Relaxed surfaces of Pd4InAl (P4/nmm)

Miller indices refer to the conventional cell with roughly a = 4.1 Å, c = 11.0 Å. A slab's termination, or an adsorbate's site, needn't be the most stable one. Unless it was free, the lattice is the bulk crystal's, which may come from another functional.

A (001) slab (2 Al, 2 In and 8 Pd atoms), relaxed in RPBE with the first 4 atoms held:
12
Lattice="4.1781 0 0 0 4.1781 0 0 0 23.4486" pbc="T T F"
Pd 0 0 10.31
Pd 2.089 2.089 10.31
In 2.089 0 12.402
Pd 0 2.089 12.365
Pd 0 0 7.159
Pd 2.089 2.089 7.159
Al 2.089 0 8.651
Al 0 2.089 8.684
Pd 0 0 14.328
Pd 2.089 2.089 14.328
In 0 2.089 16.239
Pd 2.089 0 16.257

A (001) slab with H added as an adsorbate (4 Al, 1 H, 4 In and 16 Pd atoms), relaxed in RPBE with the first 12 atoms held:
25
Lattice="4.1781 4.1781 0 -4.1781 4.1781 0 0 0 23.4486" pbc="T T F"
Pd -2.089 4.178 5.941
Pd 2.089 4.178 5.941
In 0 2.089 5.96
In 0 6.267 5.96
Pd 0 0 7.87
Pd -2.089 2.089 7.87
Pd 2.089 2.089 7.87
Pd 0 4.178 7.87
Pd 0 2.089 9.833
In -2.089 4.178 9.796
In 2.089 4.178 9.796
Pd 0 6.267 9.833
Pd -2.096 2.096 11.898
Pd 2.09 2.095 11.872
Pd -0.007 4.185 11.898
Pd 4.172 4.177 11.872
Al 0.006 2.083 13.47
Al -2.101 4.19 13.509
Al 2.089 4.178 13.536
Al -0.007 6.274 13.504
Pd -0.002 0.002 15.018
Pd 2.087 2.091 15.018
Pd -2.066 2.121 15.052
Pd -0.032 4.155 15.052
H -1.027 3.116 16.086

A (001) slab with H added as an adsorbate (4 Al, 1 H, 4 In and 16 Pd atoms), relaxed in RPBE with the first 12 atoms held:
25
Lattice="4.1781 4.1781 0 -4.1781 4.1781 0 0 0 23.4486" pbc="T T F"
Pd -2.089 4.178 5.941
Pd 2.089 4.178 5.941
In 0 2.089 5.96
In 0 6.267 5.96
Pd 0 0 7.87
Pd -2.089 2.089 7.87
Pd 2.089 2.089 7.87
Pd 0 4.178 7.87
Pd 0 2.089 9.833
In -2.089 4.178 9.796
In 2.089 4.178 9.796
Pd 0 6.267 9.833
Pd 0 4.192 11.879
Pd -2.074 6.265 11.882
Pd 2.074 6.265 11.882
Pd 0 8.342 11.881
Al 0 2.095 13.401
Al -2.091 4.178 13.52
Al 2.091 4.178 13.52
Al 0 6.267 13.533
Pd 0 0.03 15.044
Pd -2.047 2.095 15.026
Pd 2.047 2.095 15.026
Pd 0 4.179 15.011
H 0 1.851 15.497

A (001) slab with H added as an adsorbate (4 Al, 1 H, 4 In and 16 Pd atoms), relaxed in RPBE with the first 12 atoms held:
25
Lattice="4.1781 4.1781 0 -4.1781 4.1781 0 0 0 23.4486" pbc="T T F"
Pd -2.089 4.178 5.941
Pd 2.089 4.178 5.941
In 0 2.089 5.96
In 0 6.267 5.96
Pd 0 0 7.87
Pd -2.089 2.089 7.87
Pd 2.089 2.089 7.87
Pd 0 4.178 7.87
Pd 0 2.089 9.833
In -2.089 4.178 9.796
In 2.089 4.178 9.796
Pd 0 6.267 9.833
Pd 0 4.196 11.882
Pd -2.071 6.267 11.882
Pd 2.071 6.267 11.882
Pd 0 8.338 11.882
Al 0 2.089 13.385
Al -2.089 4.178 13.52
Al 2.089 4.178 13.52
Al 0 6.267 13.547
Pd 0 0.036 15.026
Pd -2.053 2.089 15.026
Pd 2.053 2.089 15.026
Pd 0 4.142 15.026
H 0 2.089 15.463

A (001) slab with H added as an adsorbate (4 Al, 1 H, 4 In and 16 Pd atoms), relaxed in RPBE with the first 16 atoms held:
25
Lattice="4.1781 4.1781 0 -4.1781 4.1781 0 0 0 23.4486" pbc="T T F"
Pd 0 0 5.909
Pd -2.089 2.089 5.909
Pd 2.089 2.089 5.909
Pd 0 4.178 5.909
Al 0 2.089 7.434
Al -2.089 4.178 7.401
Al 2.089 4.178 7.401
Al 0 6.267 7.434
Pd 0 0 9.06
Pd -2.089 2.089 9.06
Pd 2.089 2.089 9.06
Pd 0 4.178 9.06
Pd 0 2.089 11.115
Pd 0 6.267 11.115
In -2.089 4.178 11.152
In 2.089 4.178 11.152
Pd 0 0.001 13.078
Pd 2.088 2.089 13.078
Pd 0.009 4.179 13.075
Pd 2.088 6.258 13.075
In -0.008 2.097 15.017
Pd 2.097 4.17 14.978
In 0.002 6.265 15.015
Pd -2.086 4.175 15.082
H -1.955 4.044 16.655
